Relaxed structures from a DFT study of Hf2Si (I4/mcm)

They can include metastable forms and reference structures, such as a clean host or a free molecule. Learned potentials proposed many of the starting structures, and made any amorphous part.

A crystal (Hf2Si), relaxed in rev-vdW-DF2:
{"group": "I4/mcm", "cell": {"a": 6.548, "c": 5.177}, "sites": [["Hf", "8h", 0.1567, 0.3433, 0.5], ["Si", "4a", 0, 0, 0.25]]}
